Relaxed structures: Pm-3m HfIr3(110) on Fm-3m CoSi2(110)

1 cell of HfIr3(110) on 1 of CoSi2(110), with [001] along [1-10]; the film is strained by −4.4% and −4.4% in the plane and +3.1% along its normal. The learned potential PET-MAD placed the film on the substrate, for up to three pairs of terminations. DFT then relaxed up to 6 Å on each side of the interface, with the rest of the substrate held and the rest of the film rigid, and the same atoms of each slab alone.

The interface (7 Co, 5 Hf, 15 Ir and 14 Si atoms), relaxed in r2SCAN+rVV10:
41
Lattice="3.7533 0 0 0 5.3079 0 0 0 40.32" pbc="T T F"
Co 3.749 0.003 7.206
Si 1.874 1.279 7.275
Si 1.873 4.032 7.27
Si 0 1.322 9.049
Si 0 3.993 9.049
Co 1.876 2.656 9.075
Co 3.751 0.001 10.916
Si 1.876 1.327 10.949
Si 1.876 3.986 10.951
Si 0 1.327 12.8
Co 1.877 2.654 12.8
Si 0 3.981 12.8
Si 1.876 3.998 14.648
Co 3.753 0.001 14.691
Si 1.876 1.321 14.665
Si 3.752 1.32 16.548
Co 1.876 2.67 16.519
Si 3.752 4.032 16.574
Si 1.875 3.961 18.328
Si 1.875 1.385 18.353
Co 3.752 0.057 18.496
Ir 1.874 2.651 20.338
Ir 1.874 5.288 20.323
Ir 3.751 3.961 21.713
Hf 3.751 1.311 21.803
Ir 1.874 2.639 23.232
Ir 1.874 5.285 23.185
Ir 3.751 1.311 24.631
Hf 3.751 3.968 24.63
Ir 1.874 2.636 26.075
Ir 1.874 5.291 26.066
Hf 3.752 1.306 27.502
Ir 3.751 3.963 27.501
Ir 1.875 2.629 28.919
Ir 1.875 5.296 28.925
Hf 3.751 3.962 30.34
Ir 3.752 1.308 30.407
Ir 1.875 2.639 31.83
Ir 1.875 5.284 31.825
Hf 3.752 1.308 33.172
Ir 3.753 3.961 33.154

The strained slab of Pm-3m HfIr3(110) alone (5 Hf and 15 Ir atoms), relaxed in r2SCAN+rVV10:
20
Lattice="3.7533 0 0 0 5.3079 0 0 0 25.92" pbc="T T F"
Ir 1.871 2.633 6.57
Ir 1.871 5.287 6.57
Hf 3.748 1.306 7.909
Ir 3.748 3.96 7.94
Ir 1.871 2.634 9.341
Ir 1.871 5.286 9.341
Ir 3.748 1.306 10.773
Hf 3.748 3.959 10.798
Ir 1.871 2.632 12.212
Ir 1.871 5.287 12.204
Hf 3.749 1.302 13.64
Ir 3.748 3.959 13.638
Ir 1.872 2.625 15.056
Ir 1.872 5.292 15.062
Ir 3.749 1.304 16.544
Hf 3.748 3.958 16.478
Ir 1.873 2.635 17.968
Ir 1.872 5.28 17.962
Hf 3.749 1.304 19.31
Ir 3.75 3.957 19.292

The interface (7 Co, 5 Hf, 15 Ir and 14 Si atoms), relaxed in r2SCAN+rVV10:
41
Lattice="3.7533 0 0 0 5.3079 0 0 0 40.32" pbc="T T F"
Co 3.749 0.003 7.092
Si 1.874 1.279 7.161
Si 1.873 4.032 7.156
Si 0 1.322 8.935
Si 0 3.993 8.935
Co 1.876 2.656 8.962
Co 3.751 0.001 10.803
Si 1.876 1.327 10.836
Si 1.876 3.986 10.837
Si 0 1.327 12.686
Co 1.877 2.654 12.686
Si 0 3.981 12.686
Co 0 0.015 14.548
Si 1.877 1.35 14.592
Si 1.877 3.962 14.57
Si 0 3.894 16.258
Si 0 1.219 16.485
Co 1.877 2.668 16.608
Si 1.877 0.962 18.192
Co 0.001 4.939 18.195
Si 1.877 3.329 19.027
Ir 0 3.741 20.438
Hf 0 1.104 20.527
Ir 1.877 2.458 21.982
Ir 1.877 5.08 21.955
Ir 0 1.116 23.361
Hf 0 3.773 23.421
Ir 1.877 2.437 24.831
Ir 1.877 5.095 24.84
Hf 0.001 1.116 26.266
Ir 0 3.772 26.264
Ir 1.876 2.446 27.691
Ir 1.876 5.099 27.7
Ir 0.002 1.119 29.11
Hf 3.752 3.772 29.11
Ir 1.877 2.448 30.541
Ir 1.876 5.097 30.538
Hf 3.753 1.119 31.939
Ir 0.003 3.774 32.019
Ir 1.877 2.45 33.289
Ir 1.88 5.096 33.293

The strained slab of Pm-3m HfIr3(110) alone (5 Hf and 15 Ir atoms), relaxed in r2SCAN+rVV10:
20
Lattice="3.7533 0 0 0 5.3079 0 0 0 25.92" pbc="T T F"
Hf 3.753 1.168 6.596
Ir 3.753 3.822 6.64
Ir 1.876 2.507 7.926
Ir 1.876 5.137 7.926
Ir 3.753 1.168 9.347
Hf 3.753 3.822 9.456
Ir 1.876 2.49 10.858
Ir 1.876 5.153 10.856
Hf 0 1.166 12.283
Ir 3.753 3.822 12.282
Ir 1.876 2.497 13.709
Ir 1.875 5.149 13.718
Ir 0.001 1.169 15.128
Hf 3.751 3.822 15.128
Ir 1.877 2.498 16.558
Ir 1.875 5.147 16.556
Hf 3.752 1.169 17.957
Ir 0.002 3.824 18.037
Ir 1.876 2.5 19.307
Ir 1.879 5.146 19.311
